Relaxed structures from a DFT study of the fcc Ir(111) / CsCl-type NiAl(110) junction

They can include metastable forms and reference structures, such as a clean host or a free molecule. Learned potentials proposed many of the starting structures, and made any amorphous part.

The stack (35 Al, 65 Ir and 35 Ni atoms), relaxed in r2SCAN under constraints:
135
Lattice="7.104 0 0 2.4536 11.5715 0 0 0 33" pbc="T T F"
Ir 3.069 0.595 6.5
Ir 0.525 1.485 6.5
Ir 5.085 2.375 6.5
Ir 2.542 3.265 6.5
Ir 7.102 4.155 6.5
Ir 4.559 5.046 6.5
Ir 2.015 5.936 6.5
Ir 6.576 6.826 6.5
Ir 4.032 7.716 6.5
Ir 8.592 8.606 6.5
Ir 6.049 9.496 6.5
Ir 3.505 10.386 6.5
Ir 8.066 11.276 6.5
Ir 1.543 0.298 8.727
Ir 6.103 1.188 8.727
Ir 3.56 2.078 8.727
Ir 1.016 2.968 8.727
Ir 5.577 3.858 8.727
Ir 3.033 4.749 8.727
Ir 7.593 5.639 8.727
Ir 5.05 6.529 8.727
Ir 2.506 7.419 8.727
Ir 7.067 8.309 8.727
Ir 4.523 9.199 8.727
Ir 9.084 10.089 8.727
Ir 6.54 10.979 8.727
Ir 0.009 0.009 10.94
Ir 4.569 0.896 10.939
Ir 2.029 1.786 10.946
Ir 6.589 2.67 10.943
Ir 4.051 3.557 10.944
Ir 1.507 4.443 10.938
Ir 6.072 5.332 10.932
Ir 3.526 6.221 10.929
Ir 8.088 7.113 10.922
Ir 5.539 8.007 10.925
Ir 2.994 8.9 10.924
Ir 7.55 9.796 10.931
Ir 5.006 10.687 10.933
Ir 6.558 6.814 13.121
Ir 4.023 7.711 13.149
Ir 8.564 8.597 13.116
Ir 3.471 10.382 13.13
Ir 3.045 0.596 13.158
Ir 0.506 1.485 13.203
Ir 5.074 2.371 13.183
Ir 2.531 3.259 13.199
Ir 7.099 4.148 13.184
Ir 4.548 5.035 13.161
Ir 2.014 5.929 13.163
Ir 6.024 9.497 13.158
Ir 8.038 11.28 13.18
Ir 2.513 7.459 15.35
Ir 7.053 8.295 15.336
Ir 1.513 0.261 15.413
Ir 6.081 1.174 15.413
Ir 1.007 2.971 15.418
Ir 3.045 4.767 15.399
Ir 7.604 5.694 15.391
Ir 5.067 6.536 15.367
Ir 4.505 9.213 15.358
Ir 9.049 10.056 15.36
Ir 6.511 10.969 15.392
Ir 3.534 2.077 15.487
Ir 5.569 3.896 15.462
Al 7.024 4.541 17.521
Al 2.254 6.186 17.476
Al 4.676 7.879 17.488
Al 7.126 9.587 17.484
Al 9.48 11.272 17.5
Ni 4.623 0.549 17.588
Al 2.249 1.317 17.564
Ni 6.979 2.147 17.635
Al 4.649 2.932 17.59
Ni 2.303 3.702 17.618
Ni 4.631 5.338 17.587
Ni 7.002 7.023 17.575
Ni 2.378 8.759 17.572
Ni 4.773 10.457 17.562
Ni 8.189 5.435 19.531
Al 5.831 6.242 19.541
Ni 3.471 7.073 19.485
Al 8.241 7.898 19.51
Ni 5.902 8.723 19.476
Al 3.553 9.556 19.528
Ni 8.305 10.369 19.509
Ni 1.099 0.44 19.566
Al 5.832 1.284 19.582
Ni 3.456 2.106 19.595
Al 1.09 2.941 19.585
Ni 5.833 3.784 19.583
Al 3.454 4.592 19.571
Al 5.931 11.205 19.556
Al 2.306 6.25 21.549
Al 4.691 7.899 21.535
Al 7.077 9.549 21.541
Ni 4.633 0.46 21.573
Al 2.269 1.279 21.578
Ni 7.013 2.114 21.583
Al 4.652 2.942 21.579
Ni 2.29 3.765 21.579
Al 7.034 4.602 21.57
Ni 4.669 5.422 21.566
Ni 7.051 7.079 21.557
Ni 2.332 8.721 21.554
Ni 4.714 10.371 21.561
Al 9.452 11.196 21.563
Ni 1.083 0.46 23.572
Al 5.825 1.286 23.572
Ni 3.463 2.113 23.572
Al 1.101 2.939 23.572
Ni 5.843 3.766 23.572
Al 3.481 4.593 23.572
Ni 8.224 5.419 23.572
Al 5.862 6.246 23.572
Ni 3.5 7.072 23.572
Al 8.242 7.899 23.572
Ni 5.88 8.725 23.572
Al 3.518 9.552 23.572
Ni 8.26 10.378 23.572
Al 5.898 11.205 23.572
Ni 4.635 0.46 25.586
Al 2.273 1.286 25.586
Ni 7.015 2.113 25.586
Al 4.653 2.939 25.586
Ni 2.291 3.766 25.586
Al 7.033 4.593 25.586
Ni 4.672 5.419 25.586
Al 2.31 6.246 25.586
Ni 7.052 7.072 25.586
Al 4.69 7.899 25.586
Ni 2.328 8.725 25.586
Al 7.07 9.552 25.586
Ni 4.708 10.378 25.586
Al 9.45 11.205 25.586

The stack (35 Al, 64 Ir and 35 Ni atoms), relaxed in r2SCAN under constraints:
134
Lattice="7.104 0 0 2.4536 11.5715 0 0 0 33" pbc="T T F"
Ir 3.069 0.595 6.5
Ir 0.525 1.485 6.5
Ir 5.085 2.375 6.5
Ir 2.542 3.265 6.5
Ir 7.102 4.155 6.5
Ir 4.559 5.046 6.5
Ir 2.015 5.936 6.5
Ir 6.576 6.826 6.5
Ir 4.032 7.716 6.5
Ir 8.592 8.606 6.5
Ir 6.049 9.496 6.5
Ir 3.505 10.386 6.5
Ir 8.066 11.276 6.5
Ir 1.543 0.298 8.727
Ir 6.103 1.188 8.727
Ir 3.56 2.078 8.727
Ir 1.016 2.968 8.727
Ir 5.577 3.858 8.727
Ir 3.033 4.749 8.727
Ir 7.593 5.639 8.727
Ir 5.05 6.529 8.727
Ir 2.506 7.419 8.727
Ir 7.067 8.309 8.727
Ir 4.523 9.199 8.727
Ir 9.084 10.089 8.727
Ir 6.54 10.979 8.727
Ir 4.578 0.889 10.94
Ir 2.034 1.774 10.933
Ir 6.601 2.667 10.932
Ir 4.055 3.556 10.927
Ir 1.51 4.446 10.924
Ir 6.07 5.338 10.926
Ir 3.525 6.231 10.924
Ir 8.081 7.123 10.933
Ir 5.538 8.014 10.933
Ir 2.992 8.908 10.94
Ir 7.548 9.793 10.94
Ir 5.008 10.688 10.941
Ir 2.463 11.569 10.939
Ir 5.076 2.375 13.148
Ir 7.101 4.174 13.15
Ir 1.975 5.917 13.124
Ir 4 7.707 13.132
Ir 3.054 0.59 13.185
Ir 0.517 1.479 13.169
Ir 2.533 3.272 13.17
Ir 4.569 5.043 13.167
Ir 6.564 6.803 13.172
Ir 8.559 8.59 13.185
Ir 6.023 9.493 13.151
Ir 3.489 10.379 13.2
Ir 8.054 11.272 13.178
Ir 1.023 3.02 15.343
Ir 3.016 4.787 15.325
Ir 5.046 6.537 15.327
Ir 2.434 7.348 15.341
Ir 1.542 0.34 15.401
Ir 6.099 1.236 15.421
Ir 3.589 2.108 15.389
Ir 5.623 3.901 15.356
Ir 7.046 8.289 15.354
Ir 4.47 9.157 15.422
Ir 9.047 10.069 15.406
Ir 6.501 10.959 15.467
Al 7.668 6.789 17.259
Al 2.768 3.483 17.436
Al 5.25 0.194 17.543
Al 0.479 1.807 17.474
Ni 5.17 2.617 17.55
Ni 7.492 4.315 17.464
Al 5.191 5.173 17.455
Ni 2.891 6.046 17.529
Ni 5.347 7.733 17.524
Al 2.932 8.535 17.48
Ni 2.886 0.978 17.591
Ni 7.636 9.384 17.567
Al 5.292 10.158 17.558
Ni 2.947 10.96 17.61
Ni 4.01 4.346 19.441
Al 1.669 5.161 19.441
Ni 6.479 6.01 19.383
Ni 6.411 1.07 19.537
Al 4.027 1.869 19.538
Ni 1.652 2.688 19.496
Al 6.395 3.529 19.48
Al 4.104 6.827 19.483
Ni 1.735 7.626 19.452
Al 6.498 8.475 19.516
Ni 4.117 9.281 19.538
Al 8.858 10.126 19.544
Al 1.668 0.21 19.555
Ni 6.497 10.962 19.563
Al 5.23 0.214 21.538
Ni 2.866 1.027 21.544
Al 0.499 1.867 21.529
Ni 5.242 2.699 21.526
Al 2.871 3.516 21.505
Ni 7.616 4.34 21.507
Al 5.259 5.171 21.478
Ni 2.891 5.98 21.5
Al 7.636 6.81 21.489
Ni 5.275 7.638 21.509
Al 2.907 8.454 21.515
Ni 7.659 9.297 21.53
Al 5.296 10.115 21.536
Ni 2.934 10.946 21.543
Al 1.67 0.204 23.527
Ni 6.412 1.03 23.527
Al 4.05 1.857 23.527
Ni 1.688 2.683 23.527
Al 6.43 3.51 23.527
Ni 4.068 4.336 23.527
Al 1.706 5.163 23.527
Ni 6.449 5.989 23.527
Al 4.087 6.816 23.527
Ni 1.725 7.642 23.527
Al 6.467 8.469 23.527
Ni 4.105 9.295 23.527
Al 8.847 10.122 23.527
Ni 6.485 10.948 23.527
Al 5.222 0.204 25.54
Ni 2.86 1.03 25.54
Al 0.498 1.857 25.54
Ni 5.24 2.683 25.54
Al 2.878 3.51 25.54
Ni 7.62 4.336 25.54
Al 5.258 5.163 25.54
Ni 2.897 5.989 25.54
Al 7.639 6.816 25.54
Ni 5.277 7.642 25.54
Al 2.915 8.469 25.54
Ni 7.657 9.295 25.54
Al 5.295 10.122 25.54
Ni 2.933 10.948 25.54

The stack (35 Al, 64 Ir and 35 Ni atoms), relaxed in r2SCAN under constraints:
134
Lattice="7.104 0 0 2.4536 11.5715 0 0 0 33" pbc="T T F"
Ir 3.069 0.595 6.5
Ir 0.525 1.485 6.5
Ir 5.085 2.375 6.5
Ir 2.542 3.265 6.5
Ir 7.102 4.155 6.5
Ir 4.559 5.046 6.5
Ir 2.015 5.936 6.5
Ir 6.576 6.826 6.5
Ir 4.032 7.716 6.5
Ir 8.592 8.606 6.5
Ir 6.049 9.496 6.5
Ir 3.505 10.386 6.5
Ir 8.066 11.276 6.5
Ir 1.543 0.298 8.727
Ir 6.103 1.188 8.727
Ir 3.56 2.078 8.727
Ir 1.016 2.968 8.727
Ir 5.577 3.858 8.727
Ir 3.033 4.749 8.727
Ir 7.593 5.639 8.727
Ir 5.05 6.529 8.727
Ir 2.506 7.419 8.727
Ir 7.067 8.309 8.727
Ir 4.523 9.199 8.727
Ir 9.084 10.089 8.727
Ir 6.54 10.979 8.727
Ir 4.584 0.88 10.92
Ir 2.033 1.774 10.924
Ir 6.592 2.669 10.923
Ir 4.042 3.562 10.929
Ir 1.497 4.455 10.929
Ir 6.058 5.352 10.94
Ir 3.514 6.238 10.936
Ir 8.078 7.13 10.946
Ir 5.536 8.013 10.944
Ir 3.002 8.9 10.946
Ir 7.56 9.786 10.938
Ir 5.022 10.671 10.933
Ir 2.478 11.561 10.924
Ir 3.049 0.568 13.125
Ir 0.521 1.471 13.146
Ir 5.06 2.36 13.113
Ir 7.061 4.152 13.124
Ir 1.982 5.937 13.149
Ir 2.516 3.269 13.154
Ir 4.523 5.053 13.171
Ir 6.54 6.848 13.222
Ir 4.017 7.73 13.19
Ir 8.587 8.613 13.211
Ir 6.025 9.49 13.2
Ir 3.51 10.362 13.185
Ir 8.079 11.263 13.16
Ir 6.116 1.23 15.338
Ir 3.552 2.064 15.334
Ir 1 2.962 15.347
Ir 5.539 3.85 15.345
Ir 1.594 0.279 15.364
Ir 3.002 4.75 15.374
Ir 7.553 5.596 15.408
Ir 4.998 6.546 15.403
Ir 2.448 7.424 15.42
Ir 7.004 8.334 15.425
Ir 9.137 10.094 15.388
Ir 6.558 11.038 15.351
Al 3.657 8.345 17.345
Al 5.94 9.87 17.419
Ni 3.427 0.761 17.543
Al 1.114 1.653 17.474
Al 3.57 3.369 17.466
Ni 1.235 4.232 17.543
Al 5.941 5.051 17.484
Al 8.288 6.673 17.539
Al 8.268 11.529 17.452
Ni 5.916 2.532 17.553
Ni 3.546 5.935 17.559
Ni 5.917 7.486 17.624
Ni 8.39 9.05 17.586
Ni 3.548 10.712 17.59
Al 2.284 0.025 19.523
Ni 7.015 0.875 19.479
Al 4.678 1.672 19.476
Ni 2.35 2.514 19.453
Al 7.108 3.346 19.499
Ni 4.755 4.146 19.482
Al 2.393 5.004 19.521
Ni 7.112 5.806 19.531
Al 4.748 6.643 19.548
Ni 2.412 7.486 19.528
Al 7.13 8.304 19.544
Ni 4.747 9.132 19.491
Al 2.375 9.954 19.543
Ni 7.095 10.779 19.491
Al 5.859 0.035 21.517
Ni 3.5 0.866 21.527
Al 1.145 1.693 21.508
Ni 5.89 2.502 21.515
Al 3.532 3.339 21.509
Ni 1.172 4.174 21.523
Al 5.911 4.985 21.529
Ni 3.55 5.824 21.537
Al 8.298 6.649 21.53
Ni 5.932 7.476 21.539
Al 3.574 8.307 21.534
Ni 8.308 9.127 21.543
Al 5.939 9.955 21.523
Ni 3.577 10.785 21.536
Al 2.32 0.036 23.536
Ni 7.062 0.862 23.536
Al 4.7 1.689 23.536
Ni 2.338 2.515 23.536
Al 7.08 3.342 23.536
Ni 4.718 4.168 23.536
Al 2.357 4.995 23.536
Ni 7.099 5.822 23.536
Al 4.737 6.648 23.536
Ni 2.375 7.475 23.536
Al 7.117 8.301 23.536
Ni 4.755 9.128 23.536
Al 2.393 9.954 23.536
Ni 7.135 10.781 23.536
Al 5.872 0.036 25.549
Ni 3.51 0.862 25.549
Al 1.148 1.689 25.549
Ni 5.89 2.515 25.549
Al 3.528 3.342 25.549
Ni 1.166 4.168 25.549
Al 5.909 4.995 25.549
Ni 3.547 5.822 25.549
Al 8.289 6.648 25.549
Ni 5.927 7.475 25.549
Al 3.565 8.301 25.549
Ni 8.307 9.128 25.549
Al 5.945 9.954 25.549
Ni 3.583 10.781 25.549

One of the parted halves (65 Ir atoms), relaxed in r2SCAN with the first 26 atoms held:
65
Lattice="7.104 0 0 2.4536 11.5715 0 0 0 33" pbc="T T F"
Ir 3.069 0.595 6.5
Ir 0.525 1.485 6.5
Ir 5.085 2.375 6.5
Ir 2.542 3.265 6.5
Ir 7.102 4.155 6.5
Ir 4.559 5.046 6.5
Ir 2.015 5.936 6.5
Ir 6.576 6.826 6.5
Ir 4.032 7.716 6.5
Ir 8.592 8.606 6.5
Ir 6.049 9.496 6.5
Ir 3.505 10.386 6.5
Ir 8.066 11.276 6.5
Ir 1.543 0.298 8.727
Ir 6.103 1.188 8.727
Ir 3.56 2.078 8.727
Ir 1.016 2.968 8.727
Ir 5.577 3.858 8.727
Ir 3.033 4.749 8.727
Ir 7.593 5.639 8.727
Ir 5.05 6.529 8.727
Ir 2.506 7.419 8.727
Ir 7.067 8.309 8.727
Ir 4.523 9.199 8.727
Ir 9.084 10.089 8.727
Ir 6.54 10.979 8.727
Ir 0.018 0.001 10.943
Ir 4.578 0.891 10.943
Ir 2.034 1.781 10.943
Ir 6.595 2.671 10.943
Ir 4.051 3.562 10.943
Ir 1.508 4.452 10.943
Ir 6.068 5.342 10.943
Ir 3.525 6.232 10.943
Ir 8.085 7.122 10.943
Ir 5.541 8.012 10.943
Ir 2.998 8.902 10.943
Ir 7.558 9.792 10.943
Ir 5.015 10.682 10.943
Ir 3.054 0.595 13.167
Ir 0.511 1.485 13.167
Ir 5.071 2.375 13.167
Ir 2.527 3.265 13.167
Ir 7.088 4.155 13.167
Ir 4.544 5.046 13.167
Ir 2.001 5.936 13.167
Ir 6.561 6.826 13.167
Ir 4.018 7.716 13.167
Ir 8.578 8.606 13.167
Ir 6.035 9.496 13.167
Ir 3.491 10.386 13.167
Ir 8.052 11.276 13.167
Ir 1.529 0.295 15.348
Ir 6.09 1.186 15.348
Ir 3.546 2.075 15.348
Ir 1.002 2.966 15.348
Ir 5.563 3.856 15.348
Ir 3.02 4.746 15.348
Ir 7.58 5.636 15.348
Ir 5.036 6.526 15.348
Ir 2.493 7.416 15.348
Ir 7.053 8.307 15.348
Ir 4.51 9.196 15.348
Ir 9.07 10.086 15.348
Ir 6.526 10.976 15.348

One of the parted halves (35 Al and 35 Ni atoms), relaxed in r2SCAN with the first 28 atoms held:
70
Lattice="7.104 0 0 2.4536 11.5715 0 0 0 33" pbc="T T F"
Ni 1.083 0.46 23.572
Al 5.825 1.286 23.572
Ni 3.463 2.113 23.572
Al 1.101 2.939 23.572
Ni 5.843 3.766 23.572
Al 3.481 4.593 23.572
Ni 8.224 5.419 23.572
Al 5.862 6.246 23.572
Ni 3.5 7.072 23.572
Al 8.242 7.899 23.572
Ni 5.88 8.725 23.572
Al 3.518 9.552 23.572
Ni 8.26 10.378 23.572
Al 5.898 11.205 23.572
Ni 4.635 0.46 25.586
Al 2.273 1.286 25.586
Ni 7.015 2.113 25.586
Al 4.653 2.939 25.586
Ni 2.291 3.766 25.586
Al 7.033 4.593 25.586
Ni 4.672 5.419 25.586
Al 2.31 6.246 25.586
Ni 7.052 7.072 25.586
Al 4.69 7.899 25.586
Ni 2.328 8.725 25.586
Al 7.07 9.552 25.586
Ni 4.708 10.378 25.586
Al 9.45 11.205 25.586
Al 2.273 1.287 17.475
Al 4.652 2.94 17.475
Al 7.034 4.594 17.476
Al 2.31 6.247 17.476
Al 4.69 7.899 17.475
Al 7.069 9.552 17.476
Al 9.45 11.205 17.476
Ni 4.634 0.46 17.643
Ni 7.015 2.113 17.643
Ni 2.292 3.767 17.643
Ni 4.671 5.419 17.643
Ni 7.053 7.073 17.644
Ni 2.328 8.725 17.644
Ni 4.707 10.379 17.644
Al 5.824 1.287 19.542
Al 1.101 2.941 19.542
Al 3.481 4.593 19.543
Al 5.861 6.246 19.542
Al 8.242 7.9 19.543
Al 3.518 9.553 19.543
Al 5.897 11.205 19.542
Ni 1.082 0.461 19.578
Ni 3.462 2.114 19.578
Ni 5.843 3.766 19.578
Ni 8.223 5.42 19.578
Ni 3.5 7.073 19.578
Ni 5.879 8.725 19.578
Ni 8.259 10.379 19.578
Ni 4.634 0.46 21.558
Al 2.273 1.287 21.569
Ni 7.015 2.113 21.557
Al 4.653 2.94 21.569
Ni 2.291 3.767 21.558
Al 7.033 4.593 21.569
Ni 4.671 5.419 21.558
Al 2.31 6.246 21.569
Ni 7.052 7.072 21.557
Al 4.69 7.899 21.569
Ni 2.328 8.726 21.558
Al 7.07 9.552 21.569
Ni 4.708 10.379 21.558
Al 9.45 11.205 21.569
